Relaxed surfaces of MgTa3N4 (P-3m1)

Miller indices refer to the conventional cell with roughly a = 3.0 Å, c = 10.6 Å. A slab's termination, or an adsorbate's site, needn't be the most stable one. Unless it was free, the lattice is the bulk crystal's, which may come from another functional.

A (10-10) slab (4 Mg, 16 N and 12 Ta atoms), relaxed in r2SCAN with the first 16 atoms held:
32
Lattice="3.0027 0 0 0 10.6945 0 0 0 26.1686" pbc="T T F"
Ta 1.501 2.634 10.917
N 1.501 6.693 10.917
N 1.501 9.357 10.917
Mg 0 0 11.784
Ta 0 5.347 11.784
N 1.501 1.337 12.651
N 1.501 4.002 12.651
Ta 1.501 8.06 12.651
Ta 0 2.634 13.518
N 0 6.693 13.518
N 0 9.357 13.518
Mg 1.501 0 14.385
Ta 1.501 5.347 14.385
N 0 1.337 15.251
N 0 4.002 15.251
Ta 0 8.06 15.251
Ta 1.501 7.965 7.698
N 0 6.585 8.286
N 0 9.312 8.28
Mg 1.501 0.037 9.244
Ta 1.501 5.386 9.325
N 0 4.019 9.968
N 0 1.335 10.117
Ta 0 8.042 10.127
Ta 1.501 2.652 16.042
N 1.501 9.36 16.051
N 1.501 6.676 16.201
Ta 0 5.308 16.843
Mg 0 10.658 16.925
N 1.501 1.383 17.888
N 1.501 4.109 17.882
Ta 0 2.73 18.471

A (01-11) slab (10 Mg, 40 N and 30 Ta atoms), relaxed in r2SCAN with the first 26 atoms held:
80
Lattice="3.0027 0 0 0 22.0122 0 0 0 27.5341" pbc="T T F"
N 0 2.119 11.767
N 1.501 13.125 11.767
Ta 1.501 3.583 12.302
Ta 0 14.59 12.302
Ta 0 6.425 12.504
Ta 1.501 17.431 12.504
Ta 1.501 9.266 12.705
Ta 0 20.272 12.705
N 0 10.73 13.241
N 1.501 21.737 13.241
N 1.501 5.322 13.664
N 0 16.328 13.664
Mg 0 1.229 13.767
Mg 1.501 12.235 13.767
N 0 8.142 13.87
N 1.501 19.148 13.87
N 1.501 2.733 14.293
N 0 13.739 14.293
Ta 0 4.198 14.829
Ta 1.501 15.204 14.829
Ta 1.501 7.039 15.03
Ta 0 18.045 15.03
Ta 0 9.88 15.232
Ta 1.501 20.886 15.232
N 0 0.339 15.768
N 1.501 11.345 15.768
Ta 0 5.208 7.631
Ta 1.501 7.994 7.878
Ta 0 18.994 7.88
N 0 9.447 8.093
N 1.501 20.421 8.185
N 1.501 3.902 8.482
Mg 1.501 10.949 8.708
N 0 14.984 8.688
N 1.501 17.789 8.745
Mg 0 21.941 8.785
N 0 6.94 8.928
N 1.501 1.386 9.299
N 0 12.417 9.276
Ta 0 16.549 9.646
Ta 0 2.83 9.671
Ta 1.501 13.815 9.712
Ta 1.501 5.684 9.787
Ta 0 8.642 10.254
Ta 1.501 19.566 10.263
N 1.501 10.092 10.737
N 0 21.051 10.744
N 0 4.73 11.118
N 1.501 15.79 11.051
Mg 1.501 0.591 11.268
N 1.501 7.439 11.339
Mg 0 11.598 11.255
N 0 18.459 11.373
N 0 6.011 16.161
N 1.501 17.031 16.195
Mg 1.501 1.867 16.266
Mg 0 12.872 16.279
N 0 19.74 16.416
N 1.501 8.68 16.483
N 0 3.419 16.79
N 1.501 14.378 16.797
Ta 1.501 4.904 17.272
Ta 0 15.828 17.28
Ta 1.501 18.786 17.747
Ta 1.501 10.655 17.823
Ta 0 7.921 17.888
Ta 0 21.64 17.863
N 1.501 1.072 18.235
N 0 12.053 18.258
N 0 17.53 18.606
Mg 0 2.528 18.749
N 1.501 6.681 18.789
N 0 9.486 18.846
Mg 1.501 13.521 18.826
N 1.501 20.568 19.052
N 1.501 4.048 19.35
N 0 15.023 19.441
Ta 0 5.476 19.654
Ta 1.501 16.476 19.656
Ta 0 19.262 19.904

A (01-12) slab (5 Mg, 20 N and 15 Ta atoms), relaxed in r2SCAN with the first 15 atoms held:
40
Lattice="3.0027 0 0 0 11.8921 0 0 0 26.0294" pbc="T T F"
N 0 11.447 10.962
Mg 1.501 1.137 11.157
Ta 0 7.083 11.157
N 0 2.719 11.351
Ta 1.501 4.264 11.564
N 0 9.052 12.127
N 1.501 6.252 12.525
Ta 0 11.04 13.088
N 1.501 0.693 13.301
Mg 0 2.275 13.495
Ta 1.501 8.221 13.495
N 1.501 3.856 13.69
Ta 0 5.402 13.902
N 1.501 10.189 14.466
N 0 7.39 14.863
N 0 6.797 7.711
N 1.501 3.96 7.979
Ta 1.501 5.755 8.513
N 1.501 10.186 8.539
Ta 0 8.706 8.604
Mg 0 11.872 8.805
N 1.501 1.53 9.034
Ta 0 3.013 9.163
N 1.501 7.864 9.862
N 0 5.186 10.106
Ta 1.501 9.908 10.783
Ta 1.501 0.263 15.388
N 0 1.85 15.672
Mg 1.501 3.431 15.812
Ta 0 9.455 16.01
N 0 4.964 16.051
Ta 1.501 6.489 16.214
N 0 11.45 16.833
N 1.501 8.469 17.16
Ta 0 1.512 17.718
N 1.501 2.892 18.055
Ta 1.501 10.531 18.119
Mg 0 4.57 18.231
Ta 0 7.669 18.387
N 1.501 6.163 18.472

A (01-13) slab (10 Mg, 40 N and 30 Ta atoms), relaxed in r2SCAN with the first 26 atoms held:
80
Lattice="6.0055 0 0 -1.5014 13.2376 0 0 0 25.4044" pbc="T T F"
Ta 1.501 10.088 10.753
Ta 4.504 10.088 10.753
N 0 5.276 11.044
N 3.003 5.276 11.044
Ta 0 7.385 11.652
Ta 3.003 7.385 11.652
N 0 9.494 12.259
N 3.003 9.494 12.259
N 0 3.124 12.614
N 3.003 3.124 12.614
Ta 1.501 4.682 12.55
Ta 4.504 4.682 12.55
Mg 1.501 1.533 12.702
Mg 4.504 1.533 12.702
N 1.501 13.179 12.79
N 4.504 13.179 12.79
Ta 0 11.62 12.854
Ta 3.003 11.62 12.854
N 1.501 6.809 13.145
N 4.504 6.809 13.145
Ta 1.501 8.918 13.753
Ta 4.504 8.918 13.753
N 1.501 11.026 14.36
N 4.504 11.026 14.36
Ta 0 6.215 14.651
Ta 3.003 6.215 14.651
Ta 0.002 4.265 7.762
N -0.001 6.429 7.978
N 3.004 0.12 8.22
N 3.002 6.457 8.295
N 0 0.045 8.432
Ta 1.457 1.516 8.496
Ta 4.548 1.527 8.496
N 1.501 9.961 8.493
N 4.504 9.957 8.491
Mg -0.002 11.633 8.451
Mg 2.997 11.693 8.454
Ta 0.001 8.365 8.816
Ta 3.002 8.597 8.763
N 1.534 3.682 8.876
N 4.472 3.683 8.875
Ta 1.508 5.802 9.385
Ta 4.494 5.798 9.384
N 1.525 7.899 10.203
N 4.481 7.894 10.203
Ta 3.002 3.179 10.411
N 1.504 1.563 10.516
N 4.501 1.567 10.517
Ta 0.001 3.153 10.468
N 0.009 11.629 10.638
N 2.994 11.639 10.639
Mg 1.5 13.209 10.633
Mg 4.505 13.183 10.64
Mg 0.001 3.094 14.772
Mg 3.002 3.119 14.764
N 1.493 4.673 14.767
N 4.513 4.664 14.766
N 1.499 1.502 14.888
N 4.508 1.498 14.888
Ta 1.5 13.15 14.936
Ta 4.505 13.124 14.993
N -0.023 8.403 15.201
N 3.025 8.409 15.202
Ta -0.007 10.501 16.019
Ta 3.013 10.504 16.021
N -0.032 12.621 16.528
N 3.035 12.62 16.53
Ta 4.505 7.706 16.641
Ta 1.501 7.937 16.588
Ta 1.546 1.549 16.908
Ta 4.46 1.538 16.908
N 0.001 6.342 16.912
N 3.002 6.345 16.914
N 3.003 3.02 16.972
Mg 4.51 4.61 16.951
Mg 1.504 4.67 16.954
N 4.505 9.846 17.11
N -0.001 2.945 17.184
N 1.502 9.874 17.426
Ta 1.5 12.037 17.642

A (10-11) slab (10 Mg, 40 N and 30 Ta atoms), relaxed in r2SCAN with the first 26 atoms held:
80
Lattice="3.0027 0 0 0 22.0122 0 0 0 27.5341" pbc="T T F"
N 0 3.069 11.765
N 1.501 14.075 11.765
Ta 1.501 1.535 12.284
Ta 0 12.541 12.284
Mg 1.501 9.777 12.504
Mg 0 20.783 12.504
Ta 0 7.013 12.724
Ta 1.501 18.019 12.724
N 1.501 5.479 13.243
N 0 16.485 13.243
N 0 10.872 13.662
N 1.501 21.878 13.662
Ta 0 3.967 13.767
Ta 1.501 14.973 13.767
N 1.501 8.068 13.872
N 0 19.074 13.872
N 1.501 2.455 14.291
N 0 13.461 14.291
Ta 0 0.921 14.811
Ta 1.501 11.927 14.811
Mg 0 9.163 15.03
Mg 1.501 20.169 15.03
Ta 1.501 6.399 15.25
Ta 0 17.405 15.25
N 0 4.865 15.77
N 1.501 15.871 15.77
Mg 0 21.927 7.587
Ta 1.501 19.089 7.771
Ta 0 7.979 7.88
N 0 17.634 8.023
N 1.501 6.527 8.135
N 1.501 0.927 8.609
N 1.501 9.149 8.705
N 0 12.222 8.771
Ta 1.501 16.322 8.799
N 0 20.202 8.834
Ta 0 5.049 8.871
N 1.501 3.537 9.04
N 0 14.847 9.07
Ta 0 2.061 9.638
Ta 1.501 13.132 9.581
Mg 0 10.385 9.794
Mg 1.501 21.355 10.028
Ta 0 18.593 10.231
Ta 1.501 7.578 10.279
N 1.501 17.061 10.733
N 0 6.118 10.759
Ta 1.501 4.571 11.04
N 0 0.481 11.13
N 1.501 11.553 11.089
Ta 0 15.51 11.171
N 0 8.707 11.331
N 1.501 19.664 11.346
N 1.501 10.282 16.188
N 0 21.239 16.204
N 0 7.453 16.405
Ta 0 14.436 16.363
N 1.501 18.393 16.445
Ta 1.501 3.363 16.494
N 0 1.816 16.775
N 1.501 12.885 16.801
Ta 1.501 0.356 17.256
Ta 0 11.353 17.303
Mg 1.501 8.591 17.506
Mg 0 19.561 17.74
Ta 0 5.873 17.896
Ta 1.501 16.814 17.954
N 1.501 4.397 18.494
N 0 15.099 18.464
Ta 0 2.885 18.663
N 0 9.744 18.7
Ta 1.501 13.624 18.736
N 0 17.724 18.763
N 1.501 20.797 18.829
N 1.501 7.007 18.925
N 1.501 1.407 19.399
N 0 12.313 19.511
Ta 0 21.967 19.654
Ta 1.501 10.857 19.763
Mg 0 8.019 19.948

A (01-14) slab (12 Mg, 48 N and 36 Ta atoms), relaxed in r2SCAN with the first 36 atoms held:
96
Lattice="6.0055 0 0 0 14.9188 0 0 0 26.0848" pbc="T T F"
Mg 0 0 11.178
Mg 3.003 0 11.178
Ta 0 7.459 11.178
Ta 3.003 7.459 11.178
N 0 9.633 11.483
N 3.003 9.633 11.483
N 1.501 13.356 11.489
N 4.504 13.356 11.489
Ta 0 11.822 11.772
Ta 3.003 11.822 11.772
Ta 1.501 4.91 12.449
Ta 4.504 4.91 12.449
N 0 3.376 12.731
N 3.003 3.376 12.731
N 1.501 7.099 12.738
N 4.504 7.099 12.738
Mg 1.501 1.813 13.042
Mg 4.504 1.813 13.042
Ta 1.501 9.273 13.042
Ta 4.504 9.273 13.042
N 1.501 11.446 13.347
N 4.504 11.446 13.347
N 0 0.25 13.354
N 3.003 0.25 13.354
Ta 1.501 13.635 13.636
Ta 4.504 13.635 13.636
Ta 0 6.723 14.313
Ta 3.003 6.723 14.313
N 1.501 5.189 14.595
N 4.504 5.189 14.595
N 0 8.912 14.602
N 3.003 8.912 14.602
Mg 0 3.626 14.907
Mg 3.003 3.626 14.907
Ta 0 11.086 14.907
Ta 3.003 11.086 14.907
Mg 0 10.709 7.439
N 0 5.908 7.643
N 1.448 9.355 7.674
N 4.558 9.355 7.674
Ta 0 3.796 7.751
N 3.003 6.086 7.977
Ta 3.003 8.243 8.114
Ta 0 7.868 8.314
N 3.003 14.737 8.799
Ta 1.459 1.231 8.865
Ta 4.547 1.231 8.865
N 1.54 3.402 8.936
N 4.465 3.402 8.936
N 0 14.697 9.028
Ta 1.52 5.547 9.153
Ta 4.486 5.547 9.153
Mg 1.518 13.114 9.32
Mg 4.487 13.114 9.32
N 0 11.512 9.423
N 3.003 11.542 9.608
N 1.553 7.724 9.716
N 4.452 7.724 9.716
Ta 1.528 10.016 9.901
Ta 4.478 10.016 9.901
Ta 3.003 3.127 10.541
Ta 0 3.118 10.598
N 0 5.336 10.842
N 3.003 5.328 10.829
N 1.506 1.554 10.868
N 4.499 1.554 10.868
N 1.506 2.072 15.216
N 4.499 2.072 15.216
N 0 13.209 15.243
N 3.003 13.217 15.256
Ta 0 0.509 15.487
Ta 3.003 0.499 15.544
Ta 1.528 8.529 16.184
Ta 4.478 8.529 16.184
N 1.553 10.821 16.368
N 4.452 10.821 16.368
N 3.003 7.003 16.477
N 0 7.033 16.661
Mg 1.518 5.431 16.765
Mg 4.487 5.431 16.765
Ta 1.52 12.998 16.932
Ta 4.486 12.998 16.932
N 1.54 0.225 17.149
N 4.465 0.225 17.149
N 0 3.848 17.057
Ta 1.459 2.396 17.219
Ta 4.547 2.396 17.219
N 3.003 3.808 17.286
Ta 0 10.677 17.771
Ta 3.003 10.302 17.971
N 3.003 12.459 18.108
Ta 0 14.749 18.334
N 1.448 9.19 18.411
N 4.558 9.19 18.411
N 0 12.637 18.441
Mg 0 7.836 18.646
